Computed properties of Ag4In3SbO4S4 (I4mm)

This crystal was modelled from AgBiOS (P4/nmm; itself a constructed crystal) by replacing 25% of the Bi by Sb in an ordered pattern, then replacing Bi by In.

VASP relaxed the cell in r2SCAN, with PBE PAW potentials (O, S, Ag, In_d, Sb), a 520 eV cutoff, Gaussian smearing of 0.1 eV. That geometry also served for the hybrid HSE06 (VASP). A copy was also relaxed with PBEsol (VASP).

Computing times, on virtual CPUs of a shared Intel Xeon server
Method | k-points | One run
r2SCAN (VASP) | 6×6×6 | 4 min on 4 CPUs
PBEsol (VASP) | 6×6×6 | 3.3 min on 2 CPUs
TM (VASP) | 6×6×6 | 27 min on 4 CPUs
HSE06 (VASP) | 6×6×6 | 82 min on 16 CPUs
One run is the wall time to compute the 16-atom cell from scratch, at fixed geometry with those k-points, plus any analysis of its bands, orbitals and charges, which differs between methods. HSE06 (VASP) takes its exact exchange from every second k-point along each axis.

A machine-learned potential finds that this structure, once disturbed, distorts and gains at least 155 meV per atom. The formation energy's elemental references include the S8 molecule. HSE06 tends to make a metal's bands too wide and its moments too large, so a GGA is often nearer to measurement. The density of states is a broadened average over interpolated bands, and can be 20% or more from the value at the Fermi level itself.

Property | r2SCAN | HSE06 | PBEsol
Formation energy (eV/atom) | −0.711 | n/a | −0.623
Volume per atom (Å³) | 16.67 | n/a | 16.23
Density of states within 0.4 eV of E_F (states/eV per atom) | 0.21 | 0.16 | 0.27

It has no band gap in r2SCAN, and the states at the Fermi level are mainly S p and Ag d. It has none in HSE06 either.

At 0 K, the machine-learned potential SevenNet-0 finds it unstable, with imaginary vibration at the zone centre (down to 64i cm⁻¹).

The crystal is tetragonal (I4mm). Its primitive cell in extended XYZ format, in Å:
16
Lattice="-3.8283 3.8283 0 -3.8283 -3.8283 0 3.8283 0 9.1018" pbc="T T T"
O 0.037 0 4.57
O -3.866 0 4.57
O -1.914 -1.952 4.57
O -1.914 1.952 4.57
S 1.914 0 7.212
S -1.914 0 7.151
S -3.828 -1.914 1.835
S -3.828 1.914 1.835
Ag -7.649 0 0.012
Ag -3.836 0 0.012
Ag -5.742 1.907 0.012
Ag -5.742 -1.907 0.012
Sb -5.742 0 3.497
In -1.914 0 3.447
In 0 1.914 5.655
In 0 -1.914 5.655